Relaxed structures: P63/mmc WB2(0001) on Fm-3m Cu(111)

3 cells of WB2(0001) on 4 of Cu(111), with [01-10] along [10-1]; the film is strained by −3.0% and −3.0% in the plane and +1.9% along its normal. The learned potential PET-MAD placed the film on the substrate, for up to three pairs of terminations. DFT then relaxed up to 6 Å on each side of the interface, with the rest of the substrate held and the rest of the film rigid, and the same atoms of each slab alone.

The strained slab of P63/mmc WB2(0001) alone (24 B and 12 W atoms), relaxed in r2SCAN+rVV10:
36
Lattice="5.0479 0 0 -2.5239 4.3716 0 0 0 25.6" pbc="T T F"
W 0.831 1.45 6.531
W 3.355 2.908 6.531
W 0.831 4.365 6.531
B 4.197 1.452 8.047
B 1.673 2.909 8.047
B -0.851 4.366 8.047
B 0.83 1.449 8.665
B 3.354 2.907 8.665
B 0.83 4.364 8.665
W 4.195 1.449 10.293
W 1.671 2.906 10.293
W -0.853 4.364 10.293
B 0.832 1.453 11.939
B 2.515 1.452 11.94
B -0.009 2.909 11.94
B 3.356 2.91 11.939
B 0.832 4.367 11.939
B 2.515 4.367 11.94
W 4.197 1.453 13.593
W 1.673 2.91 13.593
W -0.851 4.367 13.593
B 0.833 1.451 15.161
B 3.357 2.908 15.161
B 0.833 4.365 15.161
B 4.197 1.452 15.801
B 1.674 2.909 15.801
B -0.85 4.366 15.801
W 0.834 1.454 17.409
W 3.358 2.911 17.409
W 0.834 4.368 17.409
B 2.515 1.453 19.031
B 4.197 1.453 19.035
B -0.009 2.91 19.031
B 1.673 2.91 19.035
B -0.851 4.367 19.035
B 2.515 4.367 19.031

The interface (24 B, 24 Cu and 12 W atoms), relaxed in r2SCAN+rVV10:
60
Lattice="5.0479 0 0 -2.5239 4.3716 0 0 0 38.4" pbc="T T F"
Cu 1.262 0.724 6.9
Cu 3.787 0.724 6.9
Cu 0.001 2.909 6.9
Cu 2.525 2.909 6.9
Cu 0 1.452 8.928
Cu 2.524 1.452 8.928
Cu -1.262 3.638 8.928
Cu 1.262 3.638 8.928
Cu 0.005 0.002 10.96
Cu 2.529 0.002 10.96
Cu -1.257 2.188 10.96
Cu 1.267 2.188 10.96
Cu 1.271 0.732 13.006
Cu 3.797 0.729 13.007
Cu 0.014 2.919 13.006
Cu 2.538 2.912 13.005
Cu -0.002 1.46 15.063
Cu 2.541 1.454 15.07
Cu 1.292 3.629 15.063
Cu -1.238 3.659 15.06
Cu 0.011 0.011 17.094
Cu 2.613 0.005 17.113
Cu 1.236 2.124 17.116
Cu -1.295 2.263 17.117
B 2.497 1.482 18.989
B -0.026 2.941 18.986
B 3.346 0.024 19.115
B 0.807 1.47 19.105
B 3.332 2.948 19.103
B 5.019 0.024 19.205
W 1.667 0.025 20.737
W 4.171 1.493 20.735
W 1.647 2.925 20.735
B 3.339 0.025 22.323
B 0.811 1.479 22.324
B 3.335 2.942 22.323
B 1.654 0.025 22.928
B 4.177 1.483 22.927
B 1.654 2.939 22.927
W 3.337 0.026 24.546
W 0.813 1.483 24.546
W 3.337 2.94 24.546
B 1.655 0.025 26.199
B 5.02 0.025 26.198
B 2.496 1.483 26.198
B 4.179 1.482 26.199
B -0.028 2.94 26.198
B 1.655 2.939 26.199
W 3.337 0.025 27.839
W 0.813 1.482 27.839
W 3.336 2.939 27.839
B 1.655 0.024 29.423
B 4.179 1.481 29.423
B 1.655 2.938 29.423
B 3.338 0.024 30.059
B 0.814 1.481 30.059
B 3.338 2.938 30.059
W 1.655 0.024 31.575
W 4.179 1.481 31.575
W 1.655 2.939 31.575

The strained slab of P63/mmc WB2(0001) alone (24 B and 12 W atoms), relaxed in r2SCAN+rVV10:
36
Lattice="5.0479 0 0 -2.5239 4.3716 0 0 0 25.6" pbc="T T F"
B 5.014 0.038 6.543
B 2.49 1.495 6.543
B -0.034 2.952 6.543
B 3.332 0.039 6.559
B 0.808 1.496 6.559
B 3.332 2.954 6.559
W 1.65 0.04 8.194
W 4.174 1.498 8.194
W 1.65 2.955 8.194
B 3.332 0.04 9.8
B 0.808 1.497 9.8
B 3.332 2.954 9.8
B 1.648 0.037 10.394
B 4.172 1.495 10.394
B 1.648 2.952 10.394
W 3.33 0.036 12.007
W 0.806 1.493 12.007
W 3.33 2.951 12.007
B 1.648 0.035 13.66
B 5.013 0.036 13.659
B 2.489 1.493 13.659
B 4.172 1.492 13.66
B 1.648 2.95 13.66
B -0.034 2.95 13.659
W 3.33 0.035 15.3
W 0.806 1.492 15.3
W 3.33 2.949 15.3
B 1.648 0.034 16.884
B 4.172 1.491 16.884
B 1.648 2.949 16.884
B 3.332 0.034 17.52
B 0.808 1.491 17.52
B 3.332 2.949 17.52
W 1.648 0.034 19.036
W 4.172 1.492 19.036
W 1.648 2.949 19.036
